Relaxed surfaces of BiPd3Te3 (P3m1)

Miller indices refer to the conventional cell with roughly a = 4.2 Å, c = 10.8 Å. A slab's termination, or an adsorbate's site, needn't be the most stable one. Unless it was free, the lattice is the bulk crystal's, which may come from another functional.

A (0001) slab (BiPd3Te3), relaxed in RPBE with the first 4 atoms held:
7
Lattice="4.207 0 0 -2.1035 3.6434 0 0 0 23.1372" pbc="T T F"
Bi 0 2.429 6.048
Pd 0 0 7.472
Te 2.104 1.214 8.842
Pd 0 0 10.369
Te 0 2.429 11.878
Pd 0 0 13.313
Te 2.104 1.214 14.595

A (0001) slab with O added as an adsorbate (Bi3OPd9Te9), relaxed in RPBE with the first 12 atoms held:
22
Lattice="0 7.2868 0 -6.3105 3.6434 0 0 0 23.1372" pbc="T T F"
Te -2.104 1.214 6.064
Te -4.207 4.858 6.064
Te 0 4.858 6.064
Pd 0 0 7.341
Pd -2.104 3.643 7.341
Pd -4.207 7.287 7.341
Te -4.207 2.429 8.792
Te 0 2.429 8.792
Te -2.104 6.072 8.792
Pd 0 0 10.268
Pd -2.104 3.643 10.268
Pd -4.207 7.287 10.268
Te -4.214 4.842 11.799
Te 0 4.831 11.815
Te -2.097 8.485 11.799
Pd -2.11 3.611 13.182
Pd 0 7.079 13.192
Pd -4.201 7.255 13.182
Bi -2.14 6.045 14.631
Bi -4.171 9.688 14.631
Bi 0 3.006 14.949
O 0 0.913 14.998

A (0001) slab with OH added as an adsorbate (Bi3HOPd9Te9), relaxed in RPBE with the first 12 atoms held:
23
Lattice="0 7.2868 0 -6.3105 3.6434 0 0 0 23.1372" pbc="T T F"
Te -2.104 1.214 6.064
Te -4.207 4.858 6.064
Te 0 4.858 6.064
Pd 0 0 7.341
Pd -2.104 3.643 7.341
Pd -4.207 7.287 7.341
Te -4.207 2.429 8.792
Te 0 2.429 8.792
Te -2.104 6.072 8.792
Pd 0 0 10.268
Pd -2.104 3.643 10.268
Pd -4.207 7.287 10.268
Te -2.106 1.216 11.681
Te -0.031 4.822 11.911
Te -4.192 4.901 11.91
Pd -0.059 0.034 13.134
Pd -2.151 3.564 13.191
Pd -4.163 7.367 13.191
Bi -4.285 9.76 14.605
Bi -0.215 2.315 14.729
Bi -2.112 6.313 14.727
O -1.487 8.144 16.224
H -2.227 8.571 16.692

A (0001) slab with OH added as an adsorbate (Bi3HOPd9Te9), relaxed in RPBE with the first 12 atoms held:
23
Lattice="0 7.2868 0 -6.3105 3.6434 0 0 0 23.1372" pbc="T T F"
Te -2.104 1.214 6.064
Te -4.207 4.858 6.064
Te 0 4.858 6.064
Pd 0 0 7.341
Pd -2.104 3.643 7.341
Pd -4.207 7.287 7.341
Te -4.207 2.429 8.792
Te 0 2.429 8.792
Te -2.104 6.072 8.792
Pd 0 0 10.268
Pd -2.104 3.643 10.268
Pd -4.207 7.287 10.268
Te -2.108 1.217 11.655
Te -0.024 4.834 11.925
Te -4.199 4.89 11.925
Pd -0.062 0.036 13.142
Pd -2.143 3.566 13.184
Pd -4.159 7.36 13.184
Bi -4.245 2.451 14.627
Bi -0.217 2.322 14.728
Bi -2.119 6.314 14.728
O -1.856 1.071 16.114
H -1.49 0.86 16.991

A (0001) slab with OH added as an adsorbate (Bi3HOPd9Te9), relaxed in RPBE with the first 12 atoms held:
23
Lattice="0 7.2868 0 -6.3105 3.6434 0 0 0 23.1372" pbc="T T F"
Te -2.104 1.214 6.064
Te -4.207 4.858 6.064
Te 0 4.858 6.064
Pd 0 0 7.341
Pd -2.104 3.643 7.341
Pd -4.207 7.287 7.341
Te -4.207 2.429 8.792
Te 0 2.429 8.792
Te -2.104 6.072 8.792
Pd 0 0 10.268
Pd -2.104 3.643 10.268
Pd -4.207 7.287 10.268
Te -2.1 1.216 11.786
Te -4.21 4.862 11.792
Te -6.309 8.472 11.829
Pd -2.174 3.651 13.214
Pd -0.002 7.23 13.185
Pd -4.13 7.299 13.219
Bi -0.008 2.356 14.601
Bi -2.081 6.055 14.645
Bi -4.227 9.703 14.643
O -0.072 1.796 16.72
H -0.116 2.592 17.279
